Relaxed structures from a DFT study of the reaction Ga (adatom) + Sb (top layer) → Ga (top layer) + Sb (adatom) (incorporation of an adatom) on clean Si(001)-2×1, with its top layer of Sb

They can include metastable forms, forms that only their symmetry keeps from distorting, and reference structures, such as a clean host or a free molecule. Many lattices were held, and may come from another functional. Learned potentials proposed many of the starting structures, and made any amorphous part.

A slab (1 Ga, 32 H, 16 Sb and 96 Si atoms, net moment 1 μB), relaxed in r2SCAN+rVV10 with the first 64 atoms held:
145
Lattice="15.3748 0 0 0 15.3748 0 0 0 25" pbc="T T F"
H 1.922 0.789 6
H 5.766 0.789 6
H 9.609 0.789 6
H 13.453 0.789 6
H 1.922 3.055 6
H 5.766 3.055 6
H 9.609 3.055 6
H 13.453 3.055 6
H 1.922 4.633 6
H 5.766 4.633 6
H 9.609 4.633 6
H 13.453 4.633 6
H 1.922 6.899 6
H 5.766 6.899 6
H 9.609 6.899 6
H 13.453 6.899 6
H 1.922 8.476 6
H 5.766 8.476 6
H 9.609 8.476 6
H 13.453 8.476 6
H 1.922 10.742 6
H 5.766 10.742 6
H 9.609 10.742 6
H 13.453 10.742 6
H 1.922 12.32 6
H 5.766 12.32 6
H 9.609 12.32 6
H 13.453 12.32 6
H 1.922 14.586 6
H 5.766 14.586 6
H 9.609 14.586 6
H 13.453 14.586 6
Si 1.922 1.922 6.968
Si 5.766 1.922 6.968
Si 9.609 1.922 6.968
Si 13.453 1.922 6.968
Si 1.922 5.766 6.968
Si 5.766 5.766 6.968
Si 9.609 5.766 6.968
Si 13.453 5.766 6.968
Si 1.922 9.609 6.968
Si 5.766 9.609 6.968
Si 9.609 9.609 6.968
Si 13.453 9.609 6.968
Si 1.922 13.453 6.968
Si 5.766 13.453 6.968
Si 9.609 13.453 6.968
Si 13.453 13.453 6.968
Si 0 1.922 8.327
Si 3.844 1.922 8.327
Si 7.687 1.922 8.327
Si 11.531 1.922 8.327
Si 0 5.766 8.327
Si 3.844 5.766 8.327
Si 7.687 5.766 8.327
Si 11.531 5.766 8.327
Si 0 9.609 8.327
Si 3.844 9.609 8.327
Si 7.687 9.609 8.327
Si 11.531 9.609 8.327
Si 0 13.453 8.327
Si 3.844 13.453 8.327
Si 7.687 13.453 8.327
Si 11.531 13.453 8.327
Si 3.853 0.005 9.672
Si 7.679 0.005 9.672
Si 3.872 3.844 9.684
Si 7.659 3.844 9.684
Si 11.559 3.844 9.684
Si 15.347 3.844 9.684
Si 3.857 7.681 9.668
Si 7.673 7.68 9.668
Si 11.547 7.692 9.692
Si 15.359 7.692 9.691
Si 3.872 11.533 9.679
Si 7.659 11.533 9.679
Si 11.557 11.531 9.685
Si 15.349 11.531 9.685
Si 11.547 15.37 9.694
Si 15.36 15.37 9.694
Si 5.766 0.047 11.042
Si 1.922 3.845 10.971
Si 9.609 3.845 10.97
Si 5.765 7.641 11.044
Si 1.935 7.71 10.995
Si 9.595 7.709 10.995
Si 1.926 11.537 10.973
Si 9.606 11.537 10.972
Si 1.931 15.345 11.006
Si 9.601 15.345 11.007
Si 13.454 0.004 11.104
Si 5.766 3.844 11.114
Si 13.453 3.842 11.113
Si 13.453 7.68 11.102
Si 5.766 11.533 11.1
Si 13.453 11.532 11.108
Si 1.924 1.918 12.29
Si 9.607 1.918 12.29
Si 1.923 5.772 12.294
Si 9.608 5.771 12.293
Si 1.964 9.645 12.326
Si 9.567 9.645 12.326
Si 5.765 9.536 12.404
Si 1.938 13.413 12.356
Si 9.594 13.412 12.356
Si 5.766 13.529 12.405
Si 5.765 1.921 12.5
Si 13.453 1.92 12.512
Si 5.765 5.767 12.501
Si 13.453 5.765 12.511
Si 13.453 9.599 12.491
Si 13.453 13.462 12.494
Si 0.111 1.92 13.741
Si 3.739 1.915 13.738
Si 7.792 1.915 13.738
Si 11.421 1.92 13.741
Si 0.106 5.771 13.745
Si 3.74 5.777 13.74
Si 7.791 5.777 13.74
Si 11.425 5.771 13.744
Si 0.11 9.606 13.732
Si 3.838 9.614 13.733
Si 7.692 9.614 13.733
Si 11.42 9.606 13.732
Si 3.836 13.451 13.733
Si 7.696 13.451 13.732
Si 11.456 13.45 13.764
Si 0.076 13.45 13.764
Sb 0.451 0.003 15.439
Sb 11.08 0.002 15.439
Sb 0.454 3.845 15.431
Sb 3.411 3.845 15.425
Sb 8.121 3.846 15.425
Sb 11.078 3.845 15.43
Sb 0.443 7.703 15.436
Sb 3.413 7.707 15.428
Sb 8.117 7.706 15.428
Sb 11.087 7.702 15.435
Sb 0.518 11.525 15.421
Sb 4.26 11.534 15.413
Sb 7.272 11.534 15.413
Sb 11.015 11.525 15.422
Sb 3.408 15.36 15.427
Sb 8.124 15.36 15.427
Ga 13.455 10.544 15.922

A slab (1 Ga, 32 H, 16 Sb and 96 Si atoms, net moment 1 μB), relaxed in r2SCAN+rVV10 with the first 64 atoms held:
145
Lattice="15.3748 0 0 0 15.3748 0 0 0 25" pbc="T T F"
H 1.922 0.789 6
H 5.766 0.789 6
H 9.609 0.789 6
H 13.453 0.789 6
H 1.922 3.055 6
H 5.766 3.055 6
H 9.609 3.055 6
H 13.453 3.055 6
H 1.922 4.633 6
H 5.766 4.633 6
H 9.609 4.633 6
H 13.453 4.633 6
H 1.922 6.899 6
H 5.766 6.899 6
H 9.609 6.899 6
H 13.453 6.899 6
H 1.922 8.476 6
H 5.766 8.476 6
H 9.609 8.476 6
H 13.453 8.476 6
H 1.922 10.742 6
H 5.766 10.742 6
H 9.609 10.742 6
H 13.453 10.742 6
H 1.922 12.32 6
H 5.766 12.32 6
H 9.609 12.32 6
H 13.453 12.32 6
H 1.922 14.586 6
H 5.766 14.586 6
H 9.609 14.586 6
H 13.453 14.586 6
Si 1.922 1.922 6.968
Si 5.766 1.922 6.968
Si 9.609 1.922 6.968
Si 13.453 1.922 6.968
Si 1.922 5.766 6.968
Si 5.766 5.766 6.968
Si 9.609 5.766 6.968
Si 13.453 5.766 6.968
Si 1.922 9.609 6.968
Si 5.766 9.609 6.968
Si 9.609 9.609 6.968
Si 13.453 9.609 6.968
Si 1.922 13.453 6.968
Si 5.766 13.453 6.968
Si 9.609 13.453 6.968
Si 13.453 13.453 6.968
Si 0 1.922 8.327
Si 3.844 1.922 8.327
Si 7.687 1.922 8.327
Si 11.531 1.922 8.327
Si 0 5.766 8.327
Si 3.844 5.766 8.327
Si 7.687 5.766 8.327
Si 11.531 5.766 8.327
Si 0 9.609 8.327
Si 3.844 9.609 8.327
Si 7.687 9.609 8.327
Si 11.531 9.609 8.327
Si 0 13.453 8.327
Si 3.844 13.453 8.327
Si 7.687 13.453 8.327
Si 11.531 13.453 8.327
Si 11.545 0.007 9.667
Si 15.361 0.007 9.667
Si 3.872 3.844 9.684
Si 7.659 3.844 9.684
Si 11.56 3.843 9.684
Si 15.346 3.843 9.684
Si 3.858 7.692 9.694
Si 7.672 7.692 9.694
Si 11.54 7.683 9.672
Si 15.365 7.683 9.672
Si 3.868 11.531 9.684
Si 7.663 11.531 9.684
Si 11.56 11.529 9.679
Si 15.346 11.529 9.679
Si 3.859 15.37 9.691
Si 7.672 15.37 9.691
Si 13.453 0.046 11.044
Si 1.922 3.843 10.971
Si 9.609 3.843 10.97
Si 13.453 7.64 11.042
Si 1.913 7.717 11.007
Si 9.618 7.716 11.007
Si 1.917 11.525 10.972
Si 9.614 11.525 10.971
Si 1.908 15.353 10.995
Si 9.623 15.353 10.995
Si 5.766 0.008 11.101
Si 5.765 3.845 11.114
Si 13.453 3.843 11.115
Si 5.765 7.682 11.104
Si 5.766 11.529 11.106
Si 13.453 11.529 11.1
Si 1.921 1.916 12.293
Si 9.611 1.916 12.293
Si 1.919 5.769 12.29
Si 9.612 5.769 12.291
Si 1.879 13.416 12.325
Si 9.653 13.416 12.325
Si 13.453 9.533 12.405
Si 1.905 9.65 12.355
Si 9.627 9.65 12.355
Si 13.453 13.525 12.403
Si 5.765 1.922 12.511
Si 13.453 1.92 12.501
Si 5.765 5.767 12.513
Si 13.453 5.766 12.501
Si 5.766 9.599 12.493
Si 5.766 13.463 12.487
Si 0.104 1.91 13.74
Si 3.738 1.917 13.745
Si 7.793 1.918 13.743
Si 11.427 1.91 13.74
Si 0.104 5.773 13.739
Si 3.733 5.766 13.742
Si 7.798 5.767 13.742
Si 11.427 5.772 13.739
Si 0.008 9.611 13.733
Si 11.524 9.61 13.733
Si 0.004 13.447 13.733
Si 11.527 13.447 13.733
Si 3.735 13.454 13.729
Si 7.796 13.455 13.729
Si 3.769 9.61 13.762
Si 7.764 9.61 13.762
Sb 0.433 3.842 15.426
Sb 3.39 3.842 15.432
Sb 8.14 3.842 15.431
Sb 11.098 3.841 15.426
Sb 0.436 7.702 15.428
Sb 3.393 7.685 15.439
Sb 8.138 7.685 15.439
Sb 11.095 7.702 15.428
Sb 3.324 11.536 15.417
Sb 8.209 11.536 15.417
Sb 11.948 11.528 15.413
Sb 14.956 11.528 15.414
Sb 0.431 15.355 15.428
Sb 3.4 15.359 15.433
Sb 8.131 15.36 15.432
Sb 11.1 15.355 15.428
Ga 5.767 12.486 15.959

A slab (1 Ga, 32 H, 16 Sb and 96 Si atoms, net moment 1 μB), relaxed in r2SCAN+rVV10 with the first 64 atoms held:
145
Lattice="15.3748 0 0 0 15.3748 0 0 0 25" pbc="T T F"
H 1.922 0.789 6
H 5.766 0.789 6
H 9.609 0.789 6
H 13.453 0.789 6
H 1.922 3.055 6
H 5.766 3.055 6
H 9.609 3.055 6
H 13.453 3.055 6
H 1.922 4.633 6
H 5.766 4.633 6
H 9.609 4.633 6
H 13.453 4.633 6
H 1.922 6.899 6
H 5.766 6.899 6
H 9.609 6.899 6
H 13.453 6.899 6
H 1.922 8.476 6
H 5.766 8.476 6
H 9.609 8.476 6
H 13.453 8.476 6
H 1.922 10.742 6
H 5.766 10.742 6
H 9.609 10.742 6
H 13.453 10.742 6
H 1.922 12.32 6
H 5.766 12.32 6
H 9.609 12.32 6
H 13.453 12.32 6
H 1.922 14.586 6
H 5.766 14.586 6
H 9.609 14.586 6
H 13.453 14.586 6
Si 1.922 1.922 6.968
Si 5.766 1.922 6.968
Si 9.609 1.922 6.968
Si 13.453 1.922 6.968
Si 1.922 5.766 6.968
Si 5.766 5.766 6.968
Si 9.609 5.766 6.968
Si 13.453 5.766 6.968
Si 1.922 9.609 6.968
Si 5.766 9.609 6.968
Si 9.609 9.609 6.968
Si 13.453 9.609 6.968
Si 1.922 13.453 6.968
Si 5.766 13.453 6.968
Si 9.609 13.453 6.968
Si 13.453 13.453 6.968
Si 0 1.922 8.327
Si 3.844 1.922 8.327
Si 7.687 1.922 8.327
Si 11.531 1.922 8.327
Si 0 5.766 8.327
Si 3.844 5.766 8.327
Si 7.687 5.766 8.327
Si 11.531 5.766 8.327
Si 0 9.609 8.327
Si 3.844 9.609 8.327
Si 7.687 9.609 8.327
Si 11.531 9.609 8.327
Si 0 13.453 8.327
Si 3.844 13.453 8.327
Si 7.687 13.453 8.327
Si 11.531 13.453 8.327
Si 3.871 0.001 9.679
Si 7.657 0 9.68
Si 11.561 0 9.68
Si 15.348 0.001 9.679
Si 3.873 3.844 9.681
Si 7.661 3.843 9.684
Si 11.557 3.843 9.684
Si 15.346 3.843 9.681
Si 3.87 7.686 9.68
Si 7.658 7.687 9.68
Si 11.561 7.687 9.68
Si 15.348 7.686 9.679
Si 3.873 11.531 9.683
Si 7.663 11.531 9.685
Si 11.556 11.531 9.685
Si 15.345 11.531 9.683
Si 1.922 0.001 10.964
Si 9.609 0.004 10.959
Si 1.922 3.844 10.964
Si 9.609 3.841 10.974
Si 1.922 7.687 10.964
Si 9.609 7.685 10.96
Si 1.922 11.531 10.966
Si 9.609 11.531 10.98
Si 5.762 0.005 11.106
Si 13.457 0.004 11.106
Si 5.766 3.844 11.111
Si 13.452 3.842 11.111
Si 5.762 7.684 11.107
Si 13.456 7.683 11.107
Si 5.768 11.532 11.111
Si 13.45 11.532 11.111
Si 1.922 1.922 12.283
Si 9.609 1.915 12.294
Si 1.922 5.765 12.284
Si 9.609 5.768 12.289
Si 1.922 9.608 12.283
Si 9.609 9.599 12.293
Si 1.922 13.454 12.283
Si 9.609 13.464 12.291
Si 5.768 1.922 12.507
Si 13.45 1.921 12.508
Si 5.767 5.765 12.508
Si 13.452 5.764 12.507
Si 5.761 9.604 12.502
Si 13.458 9.604 12.501
Si 5.76 13.46 12.499
Si 13.457 13.46 12.5
Si 0.107 1.922 13.733
Si 3.736 1.922 13.733
Si 7.793 1.904 13.745
Si 11.425 1.903 13.746
Si 0.108 5.765 13.734
Si 3.736 5.765 13.734
Si 7.795 5.77 13.742
Si 11.424 5.769 13.741
Si 0.11 9.607 13.734
Si 3.734 9.607 13.735
Si 7.786 9.567 13.74
Si 11.434 9.567 13.739
Si 0.108 13.455 13.733
Si 3.734 13.455 13.734
Si 7.784 13.493 13.736
Si 11.433 13.492 13.737
Sb 0.443 0.001 15.425
Sb 3.4 0.001 15.425
Sb 0.443 3.843 15.424
Sb 3.401 3.843 15.424
Sb 8.131 3.838 15.422
Sb 11.087 3.838 15.422
Sb 0.443 7.686 15.425
Sb 3.4 7.686 15.426
Sb 0.443 11.532 15.422
Sb 3.4 11.531 15.423
Sb 8.148 11.535 15.383
Sb 11.074 11.531 15.384
Sb 8.138 7.677 15.459
Sb 11.084 7.676 15.457
Sb 8.139 15.371 15.47
Sb 11.075 15.37 15.471
Ga 9.604 11.915 17.873

A slab (1 Ga, 32 H, 16 Sb and 96 Si atoms, net moment 1 μB), relaxed in r2SCAN+rVV10 with the first 64 atoms held:
145
Lattice="15.3748 0 0 0 15.3748 0 0 0 25" pbc="T T F"
H 1.922 0.789 6
H 5.766 0.789 6
H 9.609 0.789 6
H 13.453 0.789 6
H 1.922 3.055 6
H 5.766 3.055 6
H 9.609 3.055 6
H 13.453 3.055 6
H 1.922 4.633 6
H 5.766 4.633 6
H 9.609 4.633 6
H 13.453 4.633 6
H 1.922 6.899 6
H 5.766 6.899 6
H 9.609 6.899 6
H 13.453 6.899 6
H 1.922 8.476 6
H 5.766 8.476 6
H 9.609 8.476 6
H 13.453 8.476 6
H 1.922 10.742 6
H 5.766 10.742 6
H 9.609 10.742 6
H 13.453 10.742 6
H 1.922 12.32 6
H 5.766 12.32 6
H 9.609 12.32 6
H 13.453 12.32 6
H 1.922 14.586 6
H 5.766 14.586 6
H 9.609 14.586 6
H 13.453 14.586 6
Si 1.922 1.922 6.968
Si 5.766 1.922 6.968
Si 9.609 1.922 6.968
Si 13.453 1.922 6.968
Si 1.922 5.766 6.968
Si 5.766 5.766 6.968
Si 9.609 5.766 6.968
Si 13.453 5.766 6.968
Si 1.922 9.609 6.968
Si 5.766 9.609 6.968
Si 9.609 9.609 6.968
Si 13.453 9.609 6.968
Si 1.922 13.453 6.968
Si 5.766 13.453 6.968
Si 9.609 13.453 6.968
Si 13.453 13.453 6.968
Si 0 1.922 8.327
Si 3.844 1.922 8.327
Si 7.687 1.922 8.327
Si 11.531 1.922 8.327
Si 0 5.766 8.327
Si 3.844 5.766 8.327
Si 7.687 5.766 8.327
Si 11.531 5.766 8.327
Si 0 9.609 8.327
Si 3.844 9.609 8.327
Si 7.687 9.609 8.327
Si 11.531 9.609 8.327
Si 0 13.453 8.327
Si 3.844 13.453 8.327
Si 7.687 13.453 8.327
Si 11.531 13.453 8.327
Si 3.871 -0.001 9.679
Si 7.66 0.001 9.684
Si 11.558 0.001 9.684
Si 15.347 -0.002 9.679
Si 3.872 3.842 9.68
Si 7.66 3.843 9.683
Si 11.558 3.843 9.683
Si 15.347 3.842 9.68
Si 3.872 7.689 9.68
Si 7.66 7.688 9.683
Si 11.558 7.688 9.683
Si 15.347 7.689 9.68
Si 3.872 11.533 9.679
Si 7.66 11.53 9.684
Si 11.559 11.53 9.684
Si 15.348 11.532 9.679
Si 1.922 -0.001 10.962
Si 9.609 0.004 10.973
Si 1.922 3.843 10.964
Si 9.609 3.839 10.973
Si 1.922 7.688 10.963
Si 9.609 7.691 10.973
Si 1.922 11.532 10.962
Si 9.609 11.528 10.973
Si 5.763 -0.001 11.108
Si 5.764 3.841 11.107
Si 13.455 3.84 11.106
Si 5.764 7.691 11.106
Si 13.455 7.69 11.106
Si 5.763 11.533 11.108
Si 13.456 11.532 11.108
Si 13.456 15.372 11.108
Si 1.922 1.92 12.281
Si 9.609 1.924 12.306
Si 1.922 5.765 12.281
Si 9.609 5.765 12.288
Si 1.923 9.61 12.281
Si 9.61 9.608 12.306
Si 1.922 13.453 12.283
Si 9.609 13.453 12.291
Si 5.761 1.919 12.503
Si 13.46 1.918 12.501
Si 5.76 5.765 12.493
Si 13.46 5.765 12.492
Si 5.761 9.612 12.502
Si 13.459 9.613 12.502
Si 5.765 13.453 12.507
Si 13.454 13.453 12.507
Si 0.111 1.92 13.733
Si 3.733 1.92 13.733
Si 7.78 1.907 13.75
Si 11.44 1.905 13.747
Si 0.108 5.765 13.731
Si 3.736 5.765 13.731
Si 7.782 5.766 13.73
Si 11.438 5.765 13.727
Si 0.111 9.61 13.733
Si 3.734 9.61 13.733
Si 7.78 9.623 13.748
Si 11.44 9.626 13.747
Si 0.109 13.452 13.734
Si 3.735 13.453 13.734
Si 7.793 13.453 13.741
Si 11.426 13.453 13.741
Sb 0.443 -0.001 15.424
Sb 3.4 0 15.424
Sb 0.444 3.844 15.422
Sb 3.401 3.844 15.422
Sb 8.163 3.861 15.432
Sb 11.067 3.856 15.428
Sb 0.443 7.687 15.422
Sb 3.4 7.687 15.422
Sb 8.161 7.672 15.431
Sb 11.064 7.672 15.428
Sb 0.444 11.531 15.424
Sb 3.401 11.531 15.424
Sb 8.133 11.536 15.441
Sb 11.085 11.537 15.443
Sb 8.134 15.369 15.443
Sb 11.086 15.369 15.442
Ga 9.613 5.766 17.51

A slab (1 Ga, 32 H, 16 Sb and 96 Si atoms, net moment 1 μB), relaxed in r2SCAN+rVV10 with the first 64 atoms held:
145
Lattice="15.3748 0 0 0 15.3748 0 0 0 25" pbc="T T F"
H 1.922 0.789 6
H 5.766 0.789 6
H 9.609 0.789 6
H 13.453 0.789 6
H 1.922 3.055 6
H 5.766 3.055 6
H 9.609 3.055 6
H 13.453 3.055 6
H 1.922 4.633 6
H 5.766 4.633 6
H 9.609 4.633 6
H 13.453 4.633 6
H 1.922 6.899 6
H 5.766 6.899 6
H 9.609 6.899 6
H 13.453 6.899 6
H 1.922 8.476 6
H 5.766 8.476 6
H 9.609 8.476 6
H 13.453 8.476 6
H 1.922 10.742 6
H 5.766 10.742 6
H 9.609 10.742 6
H 13.453 10.742 6
H 1.922 12.32 6
H 5.766 12.32 6
H 9.609 12.32 6
H 13.453 12.32 6
H 1.922 14.586 6
H 5.766 14.586 6
H 9.609 14.586 6
H 13.453 14.586 6
Si 1.922 1.922 6.968
Si 5.766 1.922 6.968
Si 9.609 1.922 6.968
Si 13.453 1.922 6.968
Si 1.922 5.766 6.968
Si 5.766 5.766 6.968
Si 9.609 5.766 6.968
Si 13.453 5.766 6.968
Si 1.922 9.609 6.968
Si 5.766 9.609 6.968
Si 9.609 9.609 6.968
Si 13.453 9.609 6.968
Si 1.922 13.453 6.968
Si 5.766 13.453 6.968
Si 9.609 13.453 6.968
Si 13.453 13.453 6.968
Si 0 1.922 8.327
Si 3.844 1.922 8.327
Si 7.687 1.922 8.327
Si 11.531 1.922 8.327
Si 0 5.766 8.327
Si 3.844 5.766 8.327
Si 7.687 5.766 8.327
Si 11.531 5.766 8.327
Si 0 9.609 8.327
Si 3.844 9.609 8.327
Si 7.687 9.609 8.327
Si 11.531 9.609 8.327
Si 0 13.453 8.327
Si 3.844 13.453 8.327
Si 7.687 13.453 8.327
Si 11.531 13.453 8.327
Si 3.872 0 9.682
Si 7.658 0 9.681
Si 11.56 0 9.681
Si 15.346 0 9.682
Si 3.866 3.841 9.676
Si 7.667 3.846 9.686
Si 11.551 3.846 9.686
Si 15.352 3.841 9.676
Si 3.872 7.687 9.681
Si 7.66 7.688 9.685
Si 11.559 7.688 9.685
Si 15.348 7.687 9.681
Si 3.866 11.535 9.674
Si 7.67 11.527 9.688
Si 11.549 11.527 9.688
Si 15.353 11.535 9.674
Si 1.922 0.001 10.966
Si 9.609 0.001 10.964
Si 1.922 3.846 10.967
Si 9.609 3.867 10.994
Si 1.922 7.687 10.967
Si 9.609 7.691 10.976
Si 1.922 11.53 10.967
Si 9.609 11.496 11.005
Si 5.766 0.002 11.111
Si 13.452 0.002 11.111
Si 5.76 3.834 11.092
Si 13.459 3.834 11.092
Si 5.764 7.686 11.11
Si 13.455 7.686 11.11
Si 5.759 11.542 11.089
Si 13.459 11.542 11.089
Si 1.922 1.923 12.284
Si 9.61 1.925 12.288
Si 1.922 5.768 12.29
Si 9.609 5.799 12.33
Si 1.922 9.608 12.289
Si 9.609 13.447 12.282
Si 1.922 13.453 12.283
Si 9.61 9.57 12.358
Si 5.764 1.924 12.506
Si 13.455 1.924 12.505
Si 5.757 5.744 12.484
Si 13.463 5.744 12.484
Si 5.75 9.632 12.478
Si 13.47 9.633 12.477
Si 5.761 13.452 12.503
Si 13.457 13.452 12.503
Si 0.109 1.925 13.736
Si 3.735 1.925 13.735
Si 7.795 1.926 13.737
Si 11.425 1.927 13.737
Si 0.102 5.767 13.733
Si 3.743 5.767 13.732
Si 7.756 5.761 13.749
Si 11.463 5.761 13.748
Si 0.103 9.609 13.732
Si 3.741 9.609 13.732
Si 0.11 13.453 13.736
Si 3.734 13.452 13.736
Si 7.795 13.46 13.731
Si 11.424 13.461 13.731
Si 7.735 9.591 13.76
Si 11.485 9.591 13.76
Sb 0.443 0.002 15.424
Sb 3.401 0.002 15.424
Sb 8.131 0.001 15.428
Sb 11.088 0.002 15.428
Sb 0.443 3.848 15.425
Sb 3.401 3.848 15.425
Sb 8.134 3.845 15.436
Sb 11.085 3.846 15.436
Sb 0.412 7.688 15.422
Sb 3.433 7.688 15.422
Sb 7.598 7.672 15.439
Sb 11.623 7.671 15.438
Sb 0.443 11.528 15.423
Sb 3.401 11.528 15.424
Sb 8.131 11.532 15.431
Sb 11.088 11.532 15.431
Ga 9.612 8.986 17.061

A slab (1 Ga, 32 H, 16 Sb and 96 Si atoms, net moment 1 μB), relaxed in r2SCAN+rVV10 with the first 64 atoms held:
145
Lattice="15.3748 0 0 0 15.3748 0 0 0 25" pbc="T T F"
H 1.922 0.789 6
H 5.766 0.789 6
H 9.609 0.789 6
H 13.453 0.789 6
H 1.922 3.055 6
H 5.766 3.055 6
H 9.609 3.055 6
H 13.453 3.055 6
H 1.922 4.633 6
H 5.766 4.633 6
H 9.609 4.633 6
H 13.453 4.633 6
H 1.922 6.899 6
H 5.766 6.899 6
H 9.609 6.899 6
H 13.453 6.899 6
H 1.922 8.476 6
H 5.766 8.476 6
H 9.609 8.476 6
H 13.453 8.476 6
H 1.922 10.742 6
H 5.766 10.742 6
H 9.609 10.742 6
H 13.453 10.742 6
H 1.922 12.32 6
H 5.766 12.32 6
H 9.609 12.32 6
H 13.453 12.32 6
H 1.922 14.586 6
H 5.766 14.586 6
H 9.609 14.586 6
H 13.453 14.586 6
Si 1.922 1.922 6.968
Si 5.766 1.922 6.968
Si 9.609 1.922 6.968
Si 13.453 1.922 6.968
Si 1.922 5.766 6.968
Si 5.766 5.766 6.968
Si 9.609 5.766 6.968
Si 13.453 5.766 6.968
Si 1.922 9.609 6.968
Si 5.766 9.609 6.968
Si 9.609 9.609 6.968
Si 13.453 9.609 6.968
Si 1.922 13.453 6.968
Si 5.766 13.453 6.968
Si 9.609 13.453 6.968
Si 13.453 13.453 6.968
Si 0 1.922 8.327
Si 3.844 1.922 8.327
Si 7.687 1.922 8.327
Si 11.531 1.922 8.327
Si 0 5.766 8.327
Si 3.844 5.766 8.327
Si 7.687 5.766 8.327
Si 11.531 5.766 8.327
Si 0 9.609 8.327
Si 3.844 9.609 8.327
Si 7.687 9.609 8.327
Si 11.531 9.609 8.327
Si 0 13.453 8.327
Si 3.844 13.453 8.327
Si 7.687 13.453 8.327
Si 11.531 13.453 8.327
Si 3.871 0 9.683
Si 7.66 0 9.684
Si 11.558 0 9.684
Si 15.347 0 9.683
Si 3.863 3.839 9.672
Si 7.675 3.848 9.693
Si 11.543 3.848 9.693
Si 15.355 3.839 9.671
Si 3.869 7.687 9.68
Si 7.66 7.688 9.686
Si 11.559 7.688 9.686
Si 15.349 7.687 9.68
Si 3.861 11.537 9.669
Si 7.676 11.526 9.692
Si 11.543 11.526 9.692
Si 15.358 11.537 9.669
Si 1.922 0 10.968
Si 1.922 3.844 10.967
Si 9.609 3.884 11.028
Si 1.922 7.687 10.967
Si 9.609 7.69 10.979
Si 1.922 11.531 10.967
Si 9.61 11.487 11.027
Si 9.609 15.373 10.973
Si 5.766 0.002 11.112
Si 13.452 0.001 11.112
Si 5.756 3.826 11.08
Si 13.462 3.826 11.08
Si 5.761 7.684 11.106
Si 13.457 7.685 11.106
Si 5.755 11.552 11.075
Si 13.464 11.553 11.075
Si 1.922 1.922 12.286
Si 9.609 1.925 12.299
Si 1.922 5.765 12.288
Si 1.922 9.609 12.287
Si 9.609 13.444 12.299
Si 1.922 13.453 12.286
Si 9.609 5.829 12.376
Si 9.61 9.547 12.386
Si 5.763 1.924 12.506
Si 13.455 1.924 12.505
Si 5.75 5.73 12.467
Si 13.469 5.731 12.468
Si 5.734 9.646 12.453
Si 13.485 9.646 12.453
Si 5.762 13.451 12.503
Si 13.457 13.451 12.503
Si 0.108 1.924 13.737
Si 3.735 1.924 13.738
Si 7.791 1.926 13.745
Si 11.427 1.925 13.744
Si 0.101 5.763 13.727
Si 3.744 5.762 13.726
Si 0.104 9.611 13.729
Si 3.74 9.61 13.729
Si 7.789 13.443 13.743
Si 11.43 13.443 13.742
Si 0.109 13.451 13.737
Si 3.735 13.45 13.737
Si 7.723 5.772 13.76
Si 11.495 5.772 13.761
Si 7.697 9.604 13.753
Si 11.522 9.603 13.753
Sb 0.443 -0.001 15.425
Sb 3.401 -0.001 15.426
Sb 0.442 3.848 15.424
Sb 3.4 3.848 15.425
Sb 8.133 3.851 15.44
Sb 11.086 3.851 15.44
Sb 0.416 7.686 15.414
Sb 3.428 7.684 15.414
Sb 7.192 7.679 15.415
Sb 12.026 7.678 15.417
Sb 0.444 11.526 15.425
Sb 3.401 11.526 15.425
Sb 8.131 15.37 15.432
Sb 11.088 15.37 15.432
Sb 8.139 11.513 15.459
Sb 11.082 11.513 15.457
Ga 9.608 8.5 16.203
